Relaxed structures: amorphous Si20Se40Te40

A learned potential made each cell by melting and quenching, and set its density. DFT then relaxed only the atoms.

A cell of the glass (32 Se, 16 Si and 32 Te atoms), relaxed in r2SCAN-D3:
80
Lattice="14.0941 0 0 0 14.0941 0 0 0 14.0941" pbc="T T T"
Si 13.989 7.599 0.16
Te 11.466 7.743 0.179
Te 10.862 13.442 0.163
Te 8.016 13.187 0.276
Te 1.943 0.232 0.445
Te 4.409 12.998 0.408
Se 4.65 6.246 0.546
Se 0.608 5.467 0.649
Si 5.589 4.268 1.192
Se 0.878 9.058 1.641
Se 12.845 2.282 2.023
Te 10.239 1.964 2.124
Se 3.92 3.129 2.316
Te 11.304 9.577 2.322
Se 7.363 4.708 2.579
Te 8.674 10.088 2.561
Te 7.564 0.512 3.002
Te 4.853 12.931 3.098
Te 1.757 7.475 3.442
Se 2.814 11.283 3.63
Si 7.092 2.842 3.862
Se 11.381 12.686 3.928
Te 11.116 5.512 4.019
Te 5.246 8.427 3.979
Te 13.84 12.149 3.967
Si 13.514 1.948 4.168
Si 4.884 3.1 4.427
Si 10.381 3.105 4.416
Te 0.973 3.888 4.585
Se 0.87 0.279 4.658
Te 7.833 8.615 4.817
Si 13.246 5.427 5.343
Se 0.066 7.555 5.319
Si 3.984 10.214 5.271
Se 11.817 1.894 5.688
Se 8.468 3.092 5.669
Se 4.147 1.407 5.781
Te 4.56 5.112 5.909
Te 10.261 12.275 6.29
Se 5.234 11.672 6.55
Te 10.809 9.382 6.649
Se 2.569 9.487 6.942
Si 4.165 3.083 7.369
Se 12.944 4.95 7.546
Se 1.868 13.124 7.84
Te 10.494 5.679 7.877
Si 3.384 11.393 7.894
Te 12.142 12.999 8.203
Se 2.088 3.374 8.283
Te 6.574 0.45 8.537
Te 12.629 9.31 8.539
Se 5.869 2.939 8.846
Se 8.273 11.737 8.773
Te 10.682 0.588 9.759
Si 2.223 13.014 10.087
Se 13.855 2.329 10.215
Se 3.722 11.27 10.158
Te 8.958 8.059 10.322
Si 2.019 2.557 10.417
Si 8.956 12.999 10.505
Te 10.61 5.02 10.558
Se 11.235 9.022 10.798
Te 7.096 10.085 10.811
Se 3.317 0.729 10.933
Se 8.816 3.2 11.021
Se 0.173 12.607 11.008
Se 5.982 5.856 11.092
Se 13.726 6.136 11.121
Te 6.929 0.156 11.305
Te 0.87 8.19 12.001
Se 2.655 4.008 12.072
Si 7.351 4.437 12.287
Si 0.518 4.63 12.625
Te 9.572 11.51 12.561
Te 13.148 2.579 12.654
Si 6.245 6.944 13.111
Se 6.07 9.15 13.181
Se 6.175 2.896 13.538
Se 8.29 6.014 13.641
Te 0.365 12.378 13.62

A cell of the glass (32 Se, 16 Si and 32 Te atoms), relaxed in r2SCAN-D3:
80
Lattice="14.0941 0 0 0 14.0941 0 0 0 14.0941" pbc="T T T"
Si 13.823 5.362 0.372
Te 0.694 7.695 0.565
Si 6.234 11.521 0.87
Se 8.458 11.91 1.102
Se 0.942 3.778 1.446
Se 9.129 2.621 1.45
Se 4.563 4.295 1.573
Te 11.65 5.656 1.587
Te 11.13 9.1 1.737
Se 4.849 13.133 1.687
Te 11.625 2.861 1.857
Se 5.827 9.824 2.364
Te 2.548 5.519 2.701
Se 2.067 10.729 2.675
Te 11.539 13.081 2.736
Se 7.406 6.002 2.902
Si 4.26 11.342 3
Se 1.726 0.314 3.539
Te 12.39 10.641 3.672
Te 5.743 2.605 4.218
Te 8.999 7.501 4.272
Si 1.99 12.29 4.342
Se 0.31 7.094 4.491
Te 4.261 7.58 4.47
Te 10.137 0.161 4.798
Si 6.959 4.768 4.797
Se 10.431 5.525 4.822
Te 7.668 13.168 4.833
Te 2.469 3.777 5.031
Se 4.108 11.92 5.206
Te 13.941 4.652 5.335
Si 0.612 0.461 5.538
Se 12.867 1.741 5.543
Se 0.376 12.285 5.945
Se 8.842 4.101 5.964
Te 1.932 8.2 6.128
Te 5.632 6.206 6.409
Te 6.418 1.554 6.687
Se 7.972 11.613 6.996
Te 2.015 1.611 7.348
Se 13.647 8.91 7.739
Te 10.326 11.781 7.73
Se 5.048 3.197 8.24
Te 9.911 7.871 8.29
Te 12.86 0.951 8.441
Te 3.217 13.545 8.624
Te 11.542 5.706 8.752
Te 10.272 0.212 8.943
Te 1.455 5.678 9.131
Si 13.514 7.214 9.222
Te 13.785 11.383 9.411
Se 7.375 5.335 9.482
Te 6.023 1.887 10.241
Si 8.383 7.284 10.19
Se 6.73 8.893 10.165
Te 13.776 13.754 11.019
Te 2.429 0.198 11.083
Si 7.398 3.841 11.19
Se 2.43 9.209 11.239
Se 12.994 8.027 11.307
Si 0.246 9.857 11.342
Se 8.873 11.517 11.431
Se 9.59 3.277 11.644
Si 1.553 5.394 11.614
Se 3.27 3.897 12.019
Si 7.314 9.967 12.09
Se 13.61 4.599 12.314
Te 9.659 7.27 12.359
Si 2.207 7.414 12.664
Se 5.463 11.086 12.853
Te 6.944 0.672 13.14
Se 10.638 0.109 13.218
Si 8.726 12.966 13.193
Se 6.805 4.55 13.296
Se 4.392 7.297 13.311
Se 0.101 10.947 13.346
Si 9.164 1.867 13.404
Si 4.581 5.052 13.478
Te 11.675 10.677 13.63
Se 7.821 8.421 13.682

A cell of the glass (32 Se, 16 Si and 32 Te atoms), relaxed in r2SCAN-D3:
80
Lattice="14.0941 0 0 0 14.0941 0 0 0 14.0941" pbc="T T T"
Se 10.051 9.189 0.256
Si 8.383 10.746 0.397
Se 4.652 4.44 0.505
Te 13.392 2.438 0.78
Si 2.499 3.925 1.147
Te 6.84 1.204 1.836
Te 11.934 5.021 1.925
Si 5.881 10.579 1.931
Se 4.153 12.077 1.938
Se 1.531 9.249 1.968
Si 12.803 12.159 2.028
Se 2.861 1.875 2.082
Si 4.924 2.875 2.168
Se 0.591 13.299 2.238
Se 10.98 13.573 2.393
Se 1.616 5.54 2.501
Se 7.911 11.403 2.555
Si 3.208 10.336 3.068
Se 11.272 7.242 3.154
Se 5.04 8.995 3.34
Se 12.453 10.502 3.6
Si 0.471 9.677 3.925
Te 5.037 4.187 4.371
Si 11.655 0.064 4.499
Si 2.632 5.019 4.478
Te 0.041 0.01 4.767
Te 7.362 1.41 4.917
Te 10.35 2.331 4.902
Se 2.084 10.957 4.943
Te 10.065 6.065 5.093
Te 13.121 4.145 5.366
Se 1.452 3.322 5.506
Te 0.072 7.699 5.457
Te 6.768 12.991 5.707
Te 2.744 7.15 5.853
Se 10.722 12.915 6.146
Se 6.345 7.055 6.376
Te 8.944 9.941 6.8
Se 5.002 10.155 7.128
Te 10.54 7.71 7.219
Se 13.563 0.938 7.436
Te 7.472 5.115 7.591
Si 6.849 8.884 7.688
Se 13.503 11.137 7.74
Si 11.488 0.267 7.772
Te 9.817 2.231 7.756
Te 5.305 3.475 8.001
Se 2.843 12.87 7.99
Te 12.894 4.904 8.191
Te 6.756 13.413 8.457
Si 4.805 11.863 8.641
Te 1.367 4.899 8.885
Si 1.319 11.449 8.969
Se 1.97 9.279 9.223
Te 1.702 2.235 9.744
Se 10.906 13.247 9.68
Si 12.648 11.784 9.762
Te 7.194 8.452 10.118
Se 4.868 7.475 10.435
Te 5.992 2.715 10.559
Te 9.627 3.113 10.807
Si 3.615 9.39 10.807
Te 11.621 9.751 10.821
Se 0.473 12.514 10.798
Te 12.529 2.557 10.925
Se 4.765 11.357 10.866
Te 3.434 2.877 11.74
Te 11.767 6.424 12.168
Se 12.74 0.978 12.85
Te 2.03 6.915 12.85
Se 2.784 9.371 12.919
Te 9.252 12.544 12.981
Si 11.047 10.789 13.063
Se 6.671 0.974 13.237
Te 8.776 2.496 13.437
Se 1.019 3.815 13.489
Te 13.582 7.658 13.694
Se 6.38 9.823 13.93
Se 13.043 11.509 13.934
Se 10.381 5.114 14.038

A cell of the glass (32 Se, 16 Si and 32 Te atoms), relaxed in r2SCAN-D3:
80
Lattice="14.0941 0 0 0 14.0941 0 0 0 14.0941" pbc="T T T"
Se 3.883 0.879 0.093
Se 7.185 9.957 0.219
Se 13.744 6.167 0.353
Si 8.15 7.854 0.381
Si 1.94 10.314 0.357
Se 3.325 8.51 0.454
Se 10.348 4.494 0.568
Se 13.819 9.935 0.783
Si 3.044 2.784 1.036
Si 11.568 6.384 0.973
Te 10.89 12.734 1.169
Se 0.787 2.725 1.395
Te 7.575 1.963 1.455
Se 13.195 13.582 1.855
Se 2.384 11.884 1.965
Si 0.132 11.554 2.311
Te 7.391 13.583 2.424
Se 7.651 6.977 2.451
Se 3.766 3.278 3.142
Se 11.501 6.514 3.291
Te 11.189 1.905 3.445
Si 1.58 2.716 3.544
Te 8.817 3.434 3.584
Se 5.771 10.176 3.661
Si 9.457 7.447 3.788
Se 5.196 13.848 3.814
Se 9.577 9.7 4.148
Se 1.436 0.545 4.227
Te 13.401 10.41 4.369
Se 0.518 4.208 4.903
Si 7.507 9.783 5.117
Si 5.527 11.963 5.053
Te 2.622 7.998 5.519
Te 7.583 1.891 5.591
Te 12.559 2.768 5.608
Te 12.383 12.601 5.662
Te 3.649 5.505 5.758
Se 8.981 6.441 5.751
Se 7.493 11.797 6.22
Te 2.931 0.835 6.274
Se 7.034 7.904 6.374
Te 3.512 11.812 6.622
Te 4.328 9.164 7.338
Te 9.392 1.948 7.593
Te 11.834 5.576 7.711
Si 12.628 11.634 7.988
Te 0.803 0.913 8.184
Te 3.03 4.698 8.298
Te 13.46 9.304 8.401
Se 10.417 12.065 8.483
Te 6.018 4.38 8.632
Te 6.501 0.175 8.766
Se 8.753 4.023 9.007
Te 13.658 4.045 9.087
Te 11.176 7.883 9.064
Te 0.597 12.461 9.201
Te 4.784 12.417 9.846
Te 12.236 1.653 9.922
Si 5.656 2.29 9.966
Se 8.349 10.071 10.507
Se 3.471 2.079 10.639
Si 9.966 11.696 10.706
Te 1.959 7.046 11.07
Se 5.251 8.774 11.145
Te 8.829 6.225 11.297
Se 11.915 11.227 11.793
Se 9.285 13.574 11.825
Se 6.682 2.474 12.031
Si 6.684 10.32 12.105
Te 10.426 4.115 12.158
Te 13.607 7.466 12.164
Se 5.806 12.398 12.24
Si 3.266 8.877 12.282
Se 2.193 10.898 12.261
Te 12.93 1.045 12.581
Si 4.493 2.44 12.639
Si 11.31 13.201 12.807
Se 7.172 6.221 13.192
Se 3.755 4.352 13.656
Te 10.55 8.451 14.073

A cell of the glass (32 Se, 16 Si and 32 Te atoms), relaxed in r2SCAN-D3:
80
Lattice="14.0941 0 0 0 14.0941 0 0 0 14.0941" pbc="T T T"
Se 1.483 3.04 0.247
Si 13.555 1.976 0.251
Se 5.663 4.151 0.321
Si 7.051 5.948 0.431
Se 0.401 6.386 0.448
Te 8.872 0.473 0.613
Si 13.234 13.336 1.268
Te 9.708 2.925 1.535
Si 13.13 10.482 1.752
Se 11.423 12.017 1.763
Te 5.002 11.78 1.929
Se 0.83 11.912 1.861
Te 10.497 6.211 2.216
Se 13.287 1.216 2.398
Si 5.22 4.177 2.559
Si 8.012 6.053 2.585
Se 4.211 2.164 2.782
Se 3.816 5.969 2.803
Se 7.23 11.962 3.193
Se 3.918 9.905 3.251
Se 13.161 9.037 3.492
Te 10.562 8.701 3.578
Se 7.152 4.273 3.805
Te 7.213 0.341 3.874
Te 7.33 8.117 3.905
Se 1.219 3.642 4.413
Si 2.781 5.29 4.731
Si 3.201 2.531 4.804
Se 1.961 7.276 5.397
Te 3.622 10.837 5.606
Te 9.494 11.516 5.633
Se 3.119 0.511 5.785
Te 12.557 5.739 6.014
Te 8.92 7.048 6.011
Te 5.751 0.281 6.145
Se 4.23 4.133 6.066
Te 14.089 0.678 6.374
Te 5.67 9.531 6.885
Te 10.281 2.942 7.025
Si 0.505 6.765 7.088
Se 6.875 5.893 7.248
Se 0.551 12.482 7.366
Te 11.113 12.688 7.484
Te 7.518 11.352 7.603
Te 11.639 8.729 7.741
Se 0.126 8.907 7.738
Te 10.774 5.494 8.198
Te 8.787 1.292 8.693
Se 1.392 5.382 8.661
Te 13.401 1.841 8.768
Se 3.946 12.395 8.774
Te 6.094 1.908 9.114
Si 1.79 12.948 9.258
Te 11.103 10.727 9.495
Te 7.597 5.668 9.633
Se 3.243 8.434 9.679
Te 1.755 1.28 9.91
Te 7.703 8.418 10.189
Si 1.79 6.829 10.378
Se 0.913 11.42 10.736
Te 4.822 11.544 11.041
Se 13.93 7.798 11.082
Te 8.58 12.855 11.138
Te 10.274 2.389 11.237
Si 2.73 10.094 11.201
Se 13.473 4.156 11.483
Te 6.214 2.158 11.877
Se 2.859 5.492 11.898
Si 8.432 1.012 12.303
Si 7.883 8.032 12.656
Si 0.942 4.78 12.944
Se 8.716 5.913 12.937
Se 13.398 0.007 13.204
Si 0.44 8.241 13.223
Se 2.506 9.287 13.335
Te 7.477 11.451 13.315
Te 11.665 3.611 13.615
Se 9.227 9.637 13.628
Se 12.79 9.619 13.744
Se 5.95 7.859 13.88

A cell of the glass (32 Se, 16 Si and 32 Te atoms), relaxed in r2SCAN-D3:
80
Lattice="14.0941 0 0 0 14.0941 0 0 0 14.0941" pbc="T T T"
Se 0.4 6.088 0.016
Se 3.354 13.69 0.433
Se 9.357 9.574 0.717
Se 13.118 9.731 1.179
Se 6.944 1.183 1.295
Si 9.239 1.166 1.403
Se 10.137 13.187 1.424
Si 0.687 3.005 1.642
Se 2.974 3.144 1.614
Si 3.275 11.725 1.629
Se 11.107 6.558 1.833
Te 5.656 7.786 1.864
Si 11.149 8.854 1.919
Si 13.389 6.317 1.991
Si 2.659 0.942 2.149
Se 0.359 0.829 2.195
Te 0.372 8.392 2.904
Se 5.072 11.405 3.015
Se 9.84 2.443 3.211
Se 1.647 11.837 3.244
Te 8.611 12.483 3.432
Te 13.703 4.342 3.479
Te 7.272 6.225 3.513
Se 3.76 0.671 4.109
Se 10.777 9.137 4.152
Si 3.561 12.495 4.37
Si 10.486 11.349 4.731
Se 12.526 12.317 4.689
Te 8.11 1.613 4.979
Te 3.652 6.148 5.114
Te 5.416 3.976 5.174
Te 11.878 0.621 5.508
Te 7.905 7.887 5.691
Te 8.462 3.947 6.443
Te 1.646 2.854 6.541
Se 0.13 6.46 6.503
Te 7.298 11.69 6.456
Se 3.753 11.971 6.519
Te 11.345 3.702 6.738
Si 2.079 5.301 6.855
Se 9.738 11.001 6.864
Te 1.29 13.203 7.197
Te 4.257 2.497 7.309
Te 7.734 0.044 7.738
Se 4.622 8.745 7.88
Te 6.63 7.14 7.962
Se 11.937 8.579 8.119
Te 12.623 14.025 8.129
Si 13.953 7.558 8.476
Se 1.436 9.144 8.881
Te 12.22 2.528 9.049
Se 2.767 5.483 9.05
Si 3.184 7.698 9.273
Te 2.584 0.169 9.44
Se 6.247 13.516 9.732
Te 8.554 2.589 10.109
Se 7.7 10.174 10.11
Si 11.602 7.7 10.195
Se 9.802 6.313 10.403
Se 13.51 6.445 10.425
Si 7.641 12.259 11.035
Te 6.295 3.892 11.106
Te 0.512 0.362 11.228
Te 9.98 13.154 11.306
Se 3.982 7.887 11.415
Se 11.32 9.495 11.609
Te 0.257 11.736 11.633
Te 2.972 11.384 11.805
Se 7.487 8.797 12.004
Si 8.874 1.158 12.139
Te 4.825 1.812 12.213
Te 3.857 5.632 12.705
Se 10.154 6.259 12.776
Si 9.644 8.518 12.806
Se 6.539 12.357 13.047
Si 6.809 0.555 13.188
Te 13.748 3.722 13.543
Se 10.155 2.256 13.699
Te 6.265 5.953 13.92
Te 3.026 9.84 14.088
